Relaxed structures from a DFT study of these cases:
- the reaction ZrI2* + F* + HI(g) → ZrI3* + HF(g) at a top Zr atom (originally bonded to already come out onto the surface, 6.4 Å from its site, and has 6 F) on fluorinated monoclinic ZrO2(-111), with 18.0 F per nm²
- the reaction ZrI3* + F* → Zr vacancy + ZrFI3(g) at a top Zr atom (originally bonded to already come out onto the surface, 6.4 Å from its site, and has 6 F) on fluorinated monoclinic ZrO2(-111), with 18.0 F per nm²
- the reaction Zr* + 4 F* → Zr vacancy + ZrF4(g) at a top Zr atom (originally bonded to already come out onto the surface, 6.4 Å from its site, and has 6 F) on fluorinated monoclinic ZrO2(-111), with 18.0 F per nm²
- the reaction Zr* + 4 F* + 3 HI(g) → Zr vacancy + ZrFI3(g) + 3 HF(g) at a top Zr atom (originally bonded to already come out onto the surface, 6.4 Å from its site, and has 6 F) on fluorinated monoclinic ZrO2(-111), with 18.0 F per nm²
- a top Zr atom (originally bonded to already come out onto the surface, 6.4 Å from its site, and has 6 F) carrying 2 I (the surface has 2 F fewer) on fluorinated monoclinic ZrO2(-111), with 18.0 F per nm²
- a top Zr atom (originally bonded to already come out onto the surface, 6.4 Å from its site, and has 6 F) carrying 3 I (the surface has 3 F fewer) on fluorinated monoclinic ZrO2(-111), with 18.0 F per nm²

They can include metastable forms and reference structures, such as a clean host or a free molecule. Learned potentials proposed many of the starting structures, and made any amorphous part.

A slab (F45I3O48Zr36), relaxed in r2SCAN+rVV10 with the first 48 atoms held:
132
Lattice="11.9703 0 0 -4.9808 11.1149 0 0 0 30" pbc="T T F"
F 9.416 1.998 6.005
F 3.769 5.708 6.004
F -1.879 9.416 6
F 6.556 1.361 6.582
F 0.907 5.067 6.582
F 7.224 8.771 6.582
F 2.499 2.951 6.812
F 8.819 6.657 6.812
F 3.168 10.36 6.813
F -0.054 2.424 6.918
F 6.268 6.127 6.92
F 0.618 9.832 6.919
F 1.662 0.015 7.116
F 7.983 3.722 7.116
F 2.332 7.427 7.116
F 10.669 0.321 7.457
F 5.018 4.027 7.457
F -0.633 7.733 7.457
Zr 9.733 2.516 7.792
Zr 4.082 6.221 7.793
Zr -1.568 9.925 7.79
O 4.276 0.652 7.855
O -1.375 4.358 7.854
O 4.945 8.062 7.856
Zr 6.382 0.217 8.083
Zr 0.73 3.923 8.081
Zr 7.05 7.628 8.082
Zr 3.832 2.529 8.253
Zr -1.818 6.235 8.253
Zr 4.502 9.94 8.254
F 8.421 0.907 8.529
F 2.77 4.612 8.528
F -2.88 8.319 8.529
Zr 0.496 0.382 8.725
Zr 6.815 4.087 8.724
Zr 1.165 7.793 8.724
F 1.828 2.098 8.913
F 8.149 5.802 8.914
F 2.499 9.507 8.915
O 5.924 2.207 8.965
O 0.273 5.912 8.964
O 6.593 9.617 8.966
O -0.662 2.122 9.224
O 5.658 5.827 9.225
O 0.008 9.533 9.225
O 8.57 3.279 9.473
O 2.92 6.984 9.473
O -2.73 10.69 9.473
O 3.87 3.003 10.187
O -1.795 6.666 10.195
O 4.534 10.397 10.199
O 6.673 0.248 10.497
O 0.982 3.935 10.518
O 7.34 7.658 10.519
O 0.229 0.289 10.844
O 6.555 3.992 10.817
O 0.897 7.717 10.839
Zr 5.56 2.016 11.101
Zr -0.091 5.724 11.138
Zr 6.239 9.417 11.128
O 4.255 0.457 11.239
O 4.904 7.876 11.214
Zr 0.383 9.78 11.333
Zr -0.281 2.349 11.367
O -1.413 4.161 11.403
Zr 6.026 6.067 11.382
Zr 2.961 7.255 11.536
Zr -2.685 10.982 11.537
O 9.683 1.751 11.601
Zr 8.591 3.564 11.557
O 4.099 5.434 11.639
O -1.569 9.165 11.593
Zr 8.43 0.166 11.717
Zr 2.751 3.877 11.727
Zr -2.866 7.592 11.732
O 1.846 1.917 12.004
O 8.108 5.635 12.041
O 2.456 9.343 12.037
O 1.687 5.679 12.312
O 7.279 1.944 12.387
O -3.977 9.399 12.391
O 4.401 2.78 12.672
O -1.16 6.646 12.657
O 5.192 10.346 12.686
O -0.208 2.371 13.375
F 6.117 4.369 13.371
O 6.142 6.777 13.389
O 0.472 10.166 13.402
O 3.348 7.545 13.627
O 2.648 0.081 13.683
O 8.56 3.73 13.782
O 8.115 0.054 13.937
O 2.43 3.726 13.892
O -3.195 7.418 13.867
F 0.852 7.56 13.978
Zr 7.733 5.614 14.143
Zr 2.171 9.227 14.136
Zr 1.47 1.882 14.157
F 0.004 5.072 14.298
F 0.243 0.033 14.363
Zr 4.581 3.429 14.502
F 5.716 1.385 14.601
Zr 7.849 2.062 14.599
Zr -1.158 6.915 14.634
Zr 5.145 10.835 14.625
F 6.275 8.949 14.722
Zr -3.488 9.37 14.664
Zr 1.924 5.67 14.828
O -1.432 8.905 14.933
O 4.09 5.292 14.986
Zr 4.887 7.184 15.098
Zr -0.698 10.827 15.127
O 9.769 1.632 15.17
F 3.425 1.937 15.399
F 9.425 5.63 15.444
F 3.933 9.331 15.408
F 6.484 3.444 15.546
F 6.61 6.023 15.764
F 1.1 9.713 15.781
F 2.711 7.223 15.934
F 0.466 2.036 16.047
F -2.72 10.777 16.029
F 0.212 6.653 16.099
F 1.836 4.514 16.332
F 8.18 8.383 16.272
F 5.925 10.872 16.534
F 4.662 0.276 16.907
F 5.126 7.653 16.92
Zr 10.696 1.815 17.205
I 7.829 1.232 17.547
I -1.403 4.349 18.112
I 11.591 0.729 19.518

A slab (F45I3O48Zr36), relaxed in r2SCAN+rVV10 with the first 48 atoms held:
132
Lattice="11.9703 0 0 -4.9808 11.1149 0 0 0 30" pbc="T T F"
F 9.416 1.998 6.005
F 3.769 5.708 6.004
F -1.879 9.416 6
F 6.556 1.361 6.582
F 0.907 5.067 6.582
F 7.224 8.771 6.582
F 2.499 2.951 6.812
F 8.819 6.657 6.812
F 3.168 10.36 6.813
F -0.054 2.424 6.918
F 6.268 6.127 6.92
F 0.618 9.832 6.919
F 1.662 0.015 7.116
F 7.983 3.722 7.116
F 2.332 7.427 7.116
F 10.669 0.321 7.457
F 5.018 4.027 7.457
F -0.633 7.733 7.457
Zr 9.733 2.516 7.792
Zr 4.082 6.221 7.793
Zr -1.568 9.925 7.79
O 4.276 0.652 7.855
O -1.375 4.358 7.854
O 4.945 8.062 7.856
Zr 6.382 0.217 8.083
Zr 0.73 3.923 8.081
Zr 7.05 7.628 8.082
Zr 3.832 2.529 8.253
Zr -1.818 6.235 8.253
Zr 4.502 9.94 8.254
F 8.421 0.907 8.529
F 2.77 4.612 8.528
F -2.88 8.319 8.529
Zr 0.496 0.382 8.725
Zr 6.815 4.087 8.724
Zr 1.165 7.793 8.724
F 1.828 2.098 8.913
F 8.149 5.802 8.914
F 2.499 9.507 8.915
O 5.924 2.207 8.965
O 0.273 5.912 8.964
O 6.593 9.617 8.966
O -0.662 2.122 9.224
O 5.658 5.827 9.225
O 0.008 9.533 9.225
O 8.57 3.279 9.473
O 2.92 6.984 9.473
O -2.73 10.69 9.473
O 3.829 2.972 10.196
O -1.806 6.622 10.201
O 4.539 10.386 10.196
O 6.63 0.241 10.501
O 0.961 3.903 10.507
O 7.357 7.663 10.529
O 0.242 0.289 10.828
O 6.54 4.006 10.826
O 0.893 7.713 10.834
Zr 5.511 2.028 11.111
Zr -0.08 5.703 11.124
O 4.925 7.879 11.225
Zr 6.23 9.433 11.162
O 4.23 0.468 11.328
Zr 6.047 6.082 11.344
Zr -0.333 2.298 11.357
Zr 0.395 9.766 11.353
O 9.659 1.74 11.524
Zr 8.588 3.56 11.542
O -1.37 4.111 11.521
Zr 2.969 7.246 11.518
O 4.111 5.432 11.596
O -1.577 9.168 11.571
Zr -2.699 10.964 11.556
Zr 8.409 0.151 11.7
Zr -2.855 7.59 11.742
Zr 2.744 3.895 11.759
O 8.139 5.605 12.03
O 2.499 9.321 12.017
O 1.714 1.973 12.118
O 7.271 1.985 12.31
O 1.701 5.668 12.268
O -3.964 9.412 12.403
O -1.129 6.636 12.635
O 4.384 2.903 12.68
O 5.202 10.379 12.702
O 6.186 6.615 13.353
O 0.531 10.114 13.382
O -0.462 1.655 13.483
O 3.385 7.474 13.579
O 2.608 0.067 13.729
F 6.271 4.079 13.722
O 8.105 0.14 13.84
O 8.647 3.678 13.761
O -3.152 7.381 13.865
F 0.92 7.566 13.933
O 2.366 3.717 13.976
Zr 7.834 5.574 14.141
Zr 2.308 9.225 14.139
Zr 1.441 1.789 14.213
F 5.561 1.347 14.284
F 0.122 5.074 14.266
Zr 10.295 0.171 14.535
Zr 7.59 2.132 14.471
Zr 4.459 3.434 14.594
Zr -1.072 6.877 14.613
F 6.467 8.85 14.645
Zr 2.026 5.782 14.827
Zr -3.4 9.292 14.768
O 4.152 5.359 14.894
O -1.341 8.842 14.855
Zr 4.999 7.274 15.022
F -4.553 11.059 14.974
F 4.181 9.413 15.106
Zr -0.605 10.788 15.101
F 3.35 1.871 15.411
F -2.424 5.579 15.432
O 9.193 1.574 15.531
F 6.666 5.957 15.727
F 1.143 9.662 15.737
F 6.208 3.012 15.834
F 2.758 7.499 15.825
F 0.322 6.635 16.074
F -2.419 10.587 16.164
F -3.639 8.253 16.347
F 2.234 4.884 16.486
F 5.589 10.87 16.566
F 4.969 0.474 16.724
I 0.313 2.643 16.743
F 5.175 7.634 16.867
Zr 9.688 1.322 17.732
I 8.555 3.799 18.142
I 2.695 10.777 18.448
F 10.799 1.145 19.239

A slab (F45I3O48Zr36), relaxed in r2SCAN+rVV10 with the first 48 atoms held:
132
Lattice="11.9703 0 0 -4.9808 11.1149 0 0 0 30" pbc="T T F"
F 9.416 1.998 6.005
F 3.769 5.708 6.004
F -1.879 9.416 6
F 6.556 1.361 6.582
F 0.907 5.067 6.582
F 7.224 8.771 6.582
F 2.499 2.951 6.812
F 8.819 6.657 6.812
F 3.168 10.36 6.813
F -0.054 2.424 6.918
F 6.268 6.127 6.92
F 0.618 9.832 6.919
F 1.662 0.015 7.116
F 7.983 3.722 7.116
F 2.332 7.427 7.116
F 10.669 0.321 7.457
F 5.018 4.027 7.457
F -0.633 7.733 7.457
Zr 9.733 2.516 7.792
Zr 4.082 6.221 7.793
Zr -1.568 9.925 7.79
O 4.276 0.652 7.855
O -1.375 4.358 7.854
O 4.945 8.062 7.856
Zr 6.382 0.217 8.083
Zr 0.73 3.923 8.081
Zr 7.05 7.628 8.082
Zr 3.832 2.529 8.253
Zr -1.818 6.235 8.253
Zr 4.502 9.94 8.254
F 8.421 0.907 8.529
F 2.77 4.612 8.528
F -2.88 8.319 8.529
Zr 0.496 0.382 8.725
Zr 6.815 4.087 8.724
Zr 1.165 7.793 8.724
F 1.828 2.098 8.913
F 8.149 5.802 8.914
F 2.499 9.507 8.915
O 5.924 2.207 8.965
O 0.273 5.912 8.964
O 6.593 9.617 8.966
O -0.662 2.122 9.224
O 5.658 5.827 9.225
O 0.008 9.533 9.225
O 8.57 3.279 9.473
O 2.92 6.984 9.473
O -2.73 10.69 9.473
O 3.83 2.946 10.203
O -1.828 6.635 10.209
O 4.529 10.384 10.205
O 6.66 0.238 10.517
O 0.966 3.881 10.499
O 7.363 7.635 10.572
O 0.24 0.301 10.833
O 6.561 4.002 10.813
O 0.872 7.722 10.831
Zr 5.555 2.011 11.095
Zr -0.087 5.718 11.131
Zr 6.225 9.422 11.145
O 4.244 0.472 11.318
Zr -0.278 2.343 11.291
Zr 6.03 6.058 11.345
O 4.948 7.861 11.265
O -1.398 4.135 11.414
Zr 0.389 9.771 11.365
Zr 8.611 3.526 11.492
O 4.095 5.43 11.546
Zr 2.949 7.232 11.536
O 9.723 1.736 11.571
O -1.591 9.147 11.585
Zr -2.681 10.969 11.552
Zr 8.43 0.149 11.772
Zr 2.763 3.905 11.799
Zr -2.858 7.569 11.803
O 2.457 9.321 12.017
O 1.743 1.906 12.15
O 1.695 5.668 12.146
O 8.081 5.548 12.151
O 7.324 1.986 12.33
O -3.976 9.409 12.408
O 4.573 3.002 12.64
O -1.18 6.606 12.687
O 5.198 10.355 12.691
F -0.303 2.483 13.411
O 0.47 10.109 13.407
O 5.954 6.26 13.45
O 3.468 7.568 13.574
O 2.686 0.02 13.696
F 8.843 3.632 13.733
O 2.48 3.704 13.935
O -3.259 7.416 13.947
O 3.118 11.11 13.942
F 0.825 7.568 14.041
Zr 2.175 9.155 14.131
Zr 7.713 5.507 14.233
Zr 1.463 1.723 14.27
F 0.136 5.072 14.295
O 0.209 0.107 14.514
F 6.211 8.756 14.513
Zr 4.603 3.252 14.57
Zr -3.503 9.452 14.63
O 5.626 1.4 14.719
Zr 7.573 1.96 14.668
O 6.573 3.809 14.654
Zr -1.101 6.899 14.663
Zr 5.231 10.734 14.684
F 9.738 1.56 15.006
O -1.467 8.852 15.015
Zr 4.747 6.988 15.07
Zr -0.62 10.829 15.222
O 4.054 5.099 15.341
F -2.471 5.517 15.422
F 3.888 9.232 15.407
F 3.284 1.862 15.474
Zr 1.824 5.092 15.542
F 0.912 3.003 15.758
F 6.713 6.264 15.811
F 1.154 9.702 15.805
F 2.632 7.023 15.861
F -2.664 10.784 16.038
F 0.163 6.381 16.249
F 7.797 8.771 16.426
F 7.682 1.884 16.556
F 5.732 10.41 16.654
F 5.171 7.775 16.909
F 4.647 0.167 17.038
F 2.104 4.599 17.322
Zr 6.437 9.034 18.204
I -3.96 11.011 19.194
I 7.609 6.814 19.266
I 4.215 9.383 19.718

A slab (F45I3O48Zr36), relaxed in r2SCAN+rVV10 with the first 48 atoms held:
132
Lattice="11.9703 0 0 -4.9808 11.1149 0 0 0 30" pbc="T T F"
F 9.416 1.998 6.005
F 3.769 5.708 6.004
F -1.879 9.416 6
F 6.556 1.361 6.582
F 0.907 5.067 6.582
F 7.224 8.771 6.582
F 2.499 2.951 6.812
F 8.819 6.657 6.812
F 3.168 10.36 6.813
F -0.054 2.424 6.918
F 6.268 6.127 6.92
F 0.618 9.832 6.919
F 1.662 0.015 7.116
F 7.983 3.722 7.116
F 2.332 7.427 7.116
F 10.669 0.321 7.457
F 5.018 4.027 7.457
F -0.633 7.733 7.457
Zr 9.733 2.516 7.792
Zr 4.082 6.221 7.793
Zr -1.568 9.925 7.79
O 4.276 0.652 7.855
O -1.375 4.358 7.854
O 4.945 8.062 7.856
Zr 6.382 0.217 8.083
Zr 0.73 3.923 8.081
Zr 7.05 7.628 8.082
Zr 3.832 2.529 8.253
Zr -1.818 6.235 8.253
Zr 4.502 9.94 8.254
F 8.421 0.907 8.529
F 2.77 4.612 8.528
F -2.88 8.319 8.529
Zr 0.496 0.382 8.725
Zr 6.815 4.087 8.724
Zr 1.165 7.793 8.724
F 1.828 2.098 8.913
F 8.149 5.802 8.914
F 2.499 9.507 8.915
O 5.924 2.207 8.965
O 0.273 5.912 8.964
O 6.593 9.617 8.966
O -0.662 2.122 9.224
O 5.658 5.827 9.225
O 0.008 9.533 9.225
O 8.57 3.279 9.473
O 2.92 6.984 9.473
O -2.73 10.69 9.473
O 3.841 2.949 10.198
O -1.817 6.646 10.216
O 4.531 10.387 10.202
O 6.672 0.234 10.537
O 0.996 3.95 10.527
O 7.347 7.631 10.597
O 0.226 0.3 10.833
O 6.556 4.005 10.821
O 0.898 7.707 10.84
Zr 5.548 2.017 11.131
Zr -0.133 5.749 11.16
Zr 6.238 9.438 11.177
O 4.245 0.469 11.293
Zr -0.261 2.357 11.285
O -1.401 4.143 11.345
O 4.918 7.874 11.279
Zr 0.388 9.78 11.341
Zr 6.041 6.068 11.371
Zr 8.617 3.544 11.487
Zr 2.979 7.262 11.498
O 9.748 1.744 11.611
O 4.057 5.449 11.566
O -1.574 9.15 11.573
Zr -2.693 10.977 11.568
Zr 8.477 0.136 11.776
Zr 2.795 3.837 11.774
Zr -2.835 7.574 11.838
O 1.73 1.926 12.087
O 8.097 5.55 12.125
O 2.473 9.304 12.054
O 7.344 1.985 12.331
O 1.667 5.68 12.365
O -3.964 9.411 12.394
O 4.541 2.99 12.658
O -1.156 6.566 12.732
O 5.173 10.31 12.707
F -0.27 2.651 13.391
O 6.016 6.396 13.425
O 0.465 10.121 13.381
O 2.694 0.092 13.667
F 8.849 3.66 13.688
O 3.263 7.406 13.654
O 8.081 -0.001 13.948
O 2.446 3.738 13.921
O -3.264 7.424 13.939
F 0.771 7.574 14.142
Zr 2.144 9.225 14.147
Zr 7.698 5.533 14.212
Zr 1.419 1.761 14.317
O 0.192 0.13 14.431
O 5.592 1.396 14.525
Zr 7.499 1.989 14.534
O 6.559 3.834 14.54
Zr 2.108 5.756 14.453
F 6.238 8.814 14.642
Zr 4.559 3.337 14.687
Zr -3.532 9.477 14.687
Zr -1.252 6.998 14.835
O -1.477 8.993 14.819
Zr 5.232 10.855 14.782
F 0.183 5.281 14.864
F 9.609 1.674 15.02
O 4.058 5.295 15.103
Zr -0.66 10.911 15.091
Zr 4.876 7.162 15.243
F 3.922 9.192 15.345
F 3.265 1.846 15.401
F 9.401 5.494 15.442
F 6.708 6.281 15.835
F 1.087 9.805 15.785
F 0.778 2.557 15.92
F 2.488 7.094 15.948
F -2.613 10.83 16.063
F -3.815 8.552 16.328
F 7.36 1.567 16.484
F -0.524 7.112 16.588
F 5.605 10.639 16.625
F 5.072 3.09 16.676
F 4.809 0.49 16.973
F 4.892 7.474 17.089
Zr 5.935 1.846 18.247
I 7.572 3.984 18.774
I 2.258 10.87 19.378
I 3.85 2.277 19.902

A slab (F45I3O48Zr36), relaxed in r2SCAN+rVV10 with the first 48 atoms held:
132
Lattice="11.9703 0 0 -4.9808 11.1149 0 0 0 30" pbc="T T F"
F 9.416 1.998 6.005
F 3.769 5.708 6.004
F -1.879 9.416 6
F 6.556 1.361 6.582
F 0.907 5.067 6.582
F 7.224 8.771 6.582
F 2.499 2.951 6.812
F 8.819 6.657 6.812
F 3.168 10.36 6.813
F -0.054 2.424 6.918
F 6.268 6.127 6.92
F 0.618 9.832 6.919
F 1.662 0.015 7.116
F 7.983 3.722 7.116
F 2.332 7.427 7.116
F 10.669 0.321 7.457
F 5.018 4.027 7.457
F -0.633 7.733 7.457
Zr 9.733 2.516 7.792
Zr 4.082 6.221 7.793
Zr -1.568 9.925 7.79
O 4.276 0.652 7.855
O -1.375 4.358 7.854
O 4.945 8.062 7.856
Zr 6.382 0.217 8.083
Zr 0.73 3.923 8.081
Zr 7.05 7.628 8.082
Zr 3.832 2.529 8.253
Zr -1.818 6.235 8.253
Zr 4.502 9.94 8.254
F 8.421 0.907 8.529
F 2.77 4.612 8.528
F -2.88 8.319 8.529
Zr 0.496 0.382 8.725
Zr 6.815 4.087 8.724
Zr 1.165 7.793 8.724
F 1.828 2.098 8.913
F 8.149 5.802 8.914
F 2.499 9.507 8.915
O 5.924 2.207 8.965
O 0.273 5.912 8.964
O 6.593 9.617 8.966
O -0.662 2.122 9.224
O 5.658 5.827 9.225
O 0.008 9.533 9.225
O 8.57 3.279 9.473
O 2.92 6.984 9.473
O -2.73 10.69 9.473
O 3.833 2.955 10.206
O -1.823 6.629 10.211
O 4.529 10.388 10.199
O 6.657 0.243 10.516
O 0.974 3.902 10.502
O 7.354 7.63 10.56
O 0.23 0.297 10.834
O 6.558 4.005 10.814
O 0.88 7.713 10.834
Zr 5.548 2.018 11.102
Zr -0.085 5.721 11.138
Zr 6.223 9.422 11.141
O 4.253 0.472 11.322
Zr -0.262 2.341 11.301
Zr 6.029 6.058 11.338
O 4.936 7.86 11.263
O -1.391 4.14 11.418
Zr 0.385 9.768 11.358
Zr 8.618 3.529 11.488
Zr 2.954 7.227 11.536
O 9.728 1.738 11.584
O 4.088 5.427 11.558
O -1.587 9.147 11.568
Zr -2.686 10.985 11.555
Zr 8.429 0.157 11.759
Zr 2.745 3.885 11.809
Zr -2.853 7.572 11.788
O 2.461 9.319 12.015
O 1.758 1.913 12.11
O 8.095 5.547 12.138
O 1.687 5.663 12.218
O 7.318 1.999 12.323
O -3.968 9.393 12.377
O 4.539 3.002 12.666
O -1.15 6.644 12.695
O 5.164 10.33 12.682
F -0.277 2.498 13.396
O 6 6.322 13.429
O 0.458 10.049 13.411
O 3.433 7.541 13.599
F 8.826 3.645 13.732
O -2.265 11.114 13.675
O 8.08 0.016 13.924
O -3.249 7.416 13.936
O 2.408 3.707 13.983
F 0.904 7.474 14.122
Zr 2.193 9.188 14.125
Zr 7.712 5.505 14.219
O 0.207 0.046 14.348
Zr 1.459 1.695 14.348
F 0.06 5.041 14.335
F 6.241 8.762 14.491
Zr 4.559 3.292 14.591
Zr -3.506 9.455 14.592
O 5.601 1.408 14.704
Zr 7.54 1.972 14.655
O 6.545 3.827 14.65
Zr -1.144 6.919 14.679
Zr 5.256 10.798 14.659
F 9.718 1.599 14.974
O -1.472 8.869 15.035
Zr 4.832 7.091 15.061
O 4.083 5.216 15.198
Zr 1.88 5.454 15.211
Zr -0.631 10.841 15.21
F 9.475 5.533 15.437
F 3.951 9.277 15.364
F 3.298 1.887 15.502
F 6.73 6.276 15.809
F 1.18 9.748 15.796
F 0.608 2.343 15.91
F 2.752 7.18 15.973
F -2.739 10.864 15.975
F 0.168 6.504 16.223
F 7.836 8.778 16.409
F 7.661 1.861 16.541
F 5.821 10.467 16.604
F 1.929 4.465 16.784
F 5.245 7.848 16.909
F 4.58 0.114 17.047
Zr 6.518 9.108 18.194
I -3.818 11.027 19.177
I 7.605 6.859 19.286
I 4.284 9.551 19.669

A slab (F45I3O48Zr36), relaxed in r2SCAN+rVV10 with the first 48 atoms held:
132
Lattice="11.9703 0 0 -4.9808 11.1149 0 0 0 30" pbc="T T F"
F 9.416 1.998 6.005
F 3.769 5.708 6.004
F -1.879 9.416 6
F 6.556 1.361 6.582
F 0.907 5.067 6.582
F 7.224 8.771 6.582
F 2.499 2.951 6.812
F 8.819 6.657 6.812
F 3.168 10.36 6.813
F -0.054 2.424 6.918
F 6.268 6.127 6.92
F 0.618 9.832 6.919
F 1.662 0.015 7.116
F 7.983 3.722 7.116
F 2.332 7.427 7.116
F 10.669 0.321 7.457
F 5.018 4.027 7.457
F -0.633 7.733 7.457
Zr 9.733 2.516 7.792
Zr 4.082 6.221 7.793
Zr -1.568 9.925 7.79
O 4.276 0.652 7.855
O -1.375 4.358 7.854
O 4.945 8.062 7.856
Zr 6.382 0.217 8.083
Zr 0.73 3.923 8.081
Zr 7.05 7.628 8.082
Zr 3.832 2.529 8.253
Zr -1.818 6.235 8.253
Zr 4.502 9.94 8.254
F 8.421 0.907 8.529
F 2.77 4.612 8.528
F -2.88 8.319 8.529
Zr 0.496 0.382 8.725
Zr 6.815 4.087 8.724
Zr 1.165 7.793 8.724
F 1.828 2.098 8.913
F 8.149 5.802 8.914
F 2.499 9.507 8.915
O 5.924 2.207 8.965
O 0.273 5.912 8.964
O 6.593 9.617 8.966
O -0.662 2.122 9.224
O 5.658 5.827 9.225
O 0.008 9.533 9.225
O 8.57 3.279 9.473
O 2.92 6.984 9.473
O -2.73 10.69 9.473
O 3.827 2.943 10.207
O -1.818 6.653 10.203
O 4.528 10.383 10.204
O 6.653 0.233 10.502
O 0.975 3.878 10.505
O 7.352 7.654 10.54
O 0.239 0.301 10.834
O 6.553 3.998 10.829
O 0.876 7.729 10.83
Zr 5.554 2.014 11.086
Zr -0.089 5.716 11.124
Zr 6.224 9.42 11.134
O 4.243 0.472 11.325
Zr -0.29 2.343 11.289
Zr 6.026 6.061 11.333
O 4.943 7.862 11.275
O -1.393 4.136 11.378
Zr 0.385 9.773 11.358
O 4.08 5.428 11.535
Zr 2.944 7.229 11.537
Zr -2.681 10.963 11.544
O 9.718 1.736 11.603
Zr 8.607 3.559 11.56
O -1.583 9.148 11.598
Zr 8.43 0.146 11.761
Zr 2.756 3.907 11.798
Zr -2.873 7.562 11.786
O 2.443 9.331 12.035
O 8.065 5.62 12.09
O 1.758 1.894 12.156
O 1.685 5.674 12.153
O 7.287 1.945 12.334
O -3.984 9.398 12.4
O 4.574 2.996 12.666
O -1.188 6.592 12.68
O 5.196 10.344 12.69
F -0.274 2.5 13.411
O 5.923 6.182 13.445
O 0.469 10.138 13.429
O 3.477 7.58 13.572
O 8.746 3.695 13.686
O -2.295 11.092 13.692
O 2.463 3.733 13.936
O -3.256 7.405 13.936
O 8.131 0.028 13.951
F 0.813 7.585 14.025
Zr 2.187 9.159 14.143
Zr 7.74 5.446 14.209
Zr 1.476 1.714 14.261
F 0.106 5.06 14.317
O 0.216 0.1 14.495
Zr 7.777 2.097 14.54
F 6.212 8.745 14.496
F 5.658 1.374 14.611
Zr 4.578 3.341 14.579
Zr -1.121 6.87 14.65
Zr -3.529 9.431 14.613
Zr 5.23 10.737 14.674
O 6.513 3.776 14.778
F 9.831 1.593 15.004
Zr 4.776 6.992 15.052
O -1.489 8.827 15.053
Zr -0.655 10.723 15.191
F 3.376 1.832 15.376
O 4.017 5.124 15.354
F 3.894 9.24 15.409
Zr 1.801 5.125 15.549
F -2.485 5.565 15.487
F 0.964 2.97 15.772
F 6.711 6.249 15.789
F 2.623 7.05 15.847
F 1.121 9.64 15.812
F -2.66 10.784 16.034
F 0.162 6.404 16.247
F 7.637 1.79 16.413
F 7.791 8.773 16.42
F 5.742 10.41 16.641
F 4.736 0.29 16.914
F 5.183 7.777 16.896
F 2.075 4.63 17.328
Zr 6.436 9.033 18.198
I -3.967 11.019 19.189
I 7.617 6.822 19.263
I 4.206 9.38 19.699

A slab (F45I3O48Zr36), relaxed in r2SCAN+rVV10 with the first 48 atoms held:
132
Lattice="11.9703 0 0 -4.9808 11.1149 0 0 0 30" pbc="T T F"
F 9.416 1.998 6.005
F 3.769 5.708 6.004
F -1.879 9.416 6
F 6.556 1.361 6.582
F 0.907 5.067 6.582
F 7.224 8.771 6.582
F 2.499 2.951 6.812
F 8.819 6.657 6.812
F 3.168 10.36 6.813
F -0.054 2.424 6.918
F 6.268 6.127 6.92
F 0.618 9.832 6.919
F 1.662 0.015 7.116
F 7.983 3.722 7.116
F 2.332 7.427 7.116
F 10.669 0.321 7.457
F 5.018 4.027 7.457
F -0.633 7.733 7.457
Zr 9.733 2.516 7.792
Zr 4.082 6.221 7.793
Zr -1.568 9.925 7.79
O 4.276 0.652 7.855
O -1.375 4.358 7.854
O 4.945 8.062 7.856
Zr 6.382 0.217 8.083
Zr 0.73 3.923 8.081
Zr 7.05 7.628 8.082
Zr 3.832 2.529 8.253
Zr -1.818 6.235 8.253
Zr 4.502 9.94 8.254
F 8.421 0.907 8.529
F 2.77 4.612 8.528
F -2.88 8.319 8.529
Zr 0.496 0.382 8.725
Zr 6.815 4.087 8.724
Zr 1.165 7.793 8.724
F 1.828 2.098 8.913
F 8.149 5.802 8.914
F 2.499 9.507 8.915
O 5.924 2.207 8.965
O 0.273 5.912 8.964
O 6.593 9.617 8.966
O -0.662 2.122 9.224
O 5.658 5.827 9.225
O 0.008 9.533 9.225
O 8.57 3.279 9.473
O 2.92 6.984 9.473
O -2.73 10.69 9.473
O 3.829 2.952 10.21
O -1.813 6.647 10.205
O 4.529 10.388 10.198
O 6.649 0.237 10.499
O 0.983 3.901 10.507
O 7.343 7.649 10.53
O 0.229 0.295 10.834
O 6.55 4.001 10.832
O 0.885 7.718 10.834
Zr 5.547 2.02 11.093
Zr -0.086 5.721 11.132
Zr 6.222 9.42 11.132
O 4.251 0.472 11.33
Zr -0.274 2.341 11.297
Zr 6.028 6.062 11.328
O 4.932 7.862 11.27
O -1.385 4.142 11.388
Zr 0.382 9.771 11.351
Zr 2.951 7.225 11.536
Zr -2.686 10.977 11.546
O 9.724 1.738 11.611
Zr 8.614 3.561 11.556
O 4.074 5.424 11.55
O -1.581 9.149 11.576
Zr 8.43 0.155 11.747
Zr 2.739 3.885 11.807
Zr -2.867 7.565 11.773
O 2.45 9.33 12.03
O 1.768 1.902 12.111
O 8.082 5.617 12.076
O 1.679 5.668 12.231
O 7.28 1.953 12.325
O -3.974 9.383 12.373
O 4.538 2.994 12.694
O -1.159 6.634 12.686
O 5.167 10.324 12.681
F -0.258 2.497 13.398
O 5.975 6.263 13.42
O 0.462 10.074 13.43
O 3.439 7.555 13.595
O 8.727 3.698 13.684
O -2.267 11.073 13.675
O 8.115 0.047 13.935
O -3.249 7.403 13.928
O 2.385 3.723 13.984
F 0.897 7.483 14.109
Zr 2.211 9.197 14.134
Zr 7.733 5.446 14.197
Zr 1.477 1.686 14.326
F 0.025 5.037 14.34
O 0.22 0.041 14.354
Zr 7.743 2.106 14.531
F 6.246 8.754 14.473
F 5.638 1.364 14.592
Zr 4.529 3.378 14.602
Zr -3.526 9.432 14.582
Zr -1.168 6.88 14.667
Zr 5.259 10.8 14.652
O 6.478 3.791 14.758
F 9.805 1.628 14.992
Zr 4.856 7.094 15.042
O -1.487 8.836 15.067
O 4.041 5.243 15.187
Zr 1.853 5.493 15.188
Zr -0.661 10.728 15.188
F 3.388 1.842 15.401
F 3.963 9.282 15.364
F 9.452 5.572 15.501
F 6.715 6.248 15.791
F 1.151 9.679 15.802
F 0.688 2.326 15.922
F 2.745 7.208 15.955
F -2.705 10.831 15.986
F 0.165 6.517 16.214
F 7.599 1.798 16.403
F 7.824 8.772 16.406
F 5.825 10.463 16.598
F 1.919 4.502 16.763
F 4.692 0.248 16.935
F 5.253 7.844 16.897
Zr 6.507 9.103 18.192
I -3.826 11.021 19.182
I 7.594 6.86 19.292
I 4.257 9.539 19.643
